Relaxed crystal structures

Ba2NiGe3 (P6/mmm), relaxed in r2SCAN:
{"group": "P6/mmm", "cell": {"a": 8.505, "c": 5.019}, "sites": [["Ba", "1a", 0, 0, 0], ["Ba", "3f", 0.5, 0, 0], ["Ni", "2d", "1/3", "2/3", 0.5], ["Ge", "6m", 0.1739, 0.3478, 0.5]]}

K2ZnGe3 (P6/mmm), no spin, relaxed in r2SCAN:
{"group": "P6/mmm", "cell": {"a": 8.414, "c": 5.386}, "sites": [["K", "1a", 0, 0, 0], ["K", "3f", 0.5, 0, 0], ["Zn", "2d", "1/3", "2/3", 0.5], ["Ge", "6m", 0.1668, 0.3336, 0.5]]}

ScGeTe (P4/nmm), no spin, relaxed in r2SCAN:
{"group": "P4/nmm", "origin": 2, "cell": {"a": 3.86, "c": 8.974}, "sites": [["Sc", "2c", 0.25, 0.25, 0.7468], ["Ge", "2a", 0.75, 0.25, 0], ["Te", "2c", 0.25, 0.25, 0.3683]]}

Ba2MgZnGe2 (P-4m2), relaxed in r2SCAN:
{"group": "P-4m2", "cell": {"a": 4.586, "c": 7.836}, "sites": [["Mg", "1a", 0, 0, 0], ["Zn", "1b", 0.5, 0.5, 0], ["Ge", "2g", 0, 0.5, 0.1987], ["Ba", "2g", 0, 0.5, 0.6729]]}

BaCaMn2Ge2 (P4/nmm), relaxed in r2SCAN:
{"group": "P4/nmm", "origin": 2, "cell": {"a": 4.359, "c": 15.293}, "sites": [["Ba", "2c", 0.25, 0.25, 0.5955], ["Ca", "2c", 0.25, 0.25, 0.0765], ["Mn", "4f", 0.75, 0.25, 0.2286], ["Ge", "2c", 0.25, 0.25, 0.3258], ["Ge", "2c", 0.25, 0.25, 0.8704]]}

ScGeTe (P4/nmm), relaxed in r2SCAN:
{"group": "P4/nmm", "origin": 2, "cell": {"a": 3.86, "c": 8.974}, "sites": [["Sc", "2c", 0.25, 0.25, 0.7468], ["Ge", "2a", 0.75, 0.25, 0], ["Te", "2c", 0.25, 0.25, 0.3683]]}

KLaMn2Ge2 (P4/nmm), relaxed in r2SCAN:
{"group": "P4/nmm", "origin": 2, "cell": {"a": 4.372, "c": 15.321}, "sites": [["K", "2c", 0.25, 0.25, 0.576], ["La", "2c", 0.25, 0.25, 0.0847], ["Mn", "4f", 0.75, 0.25, 0.2425], ["Ge", "2c", 0.25, 0.25, 0.3294], ["Ge", "2c", 0.25, 0.25, 0.8665]]}

K2ZnGe3 (P6/mmm), relaxed in r2SCAN:
{"group": "P6/mmm", "cell": {"a": 8.414, "c": 5.386}, "sites": [["K", "1a", 0, 0, 0], ["K", "3f", 0.5, 0, 0], ["Zn", "2d", "1/3", "2/3", 0.5], ["Ge", "6m", 0.1668, 0.3336, 0.5]]}
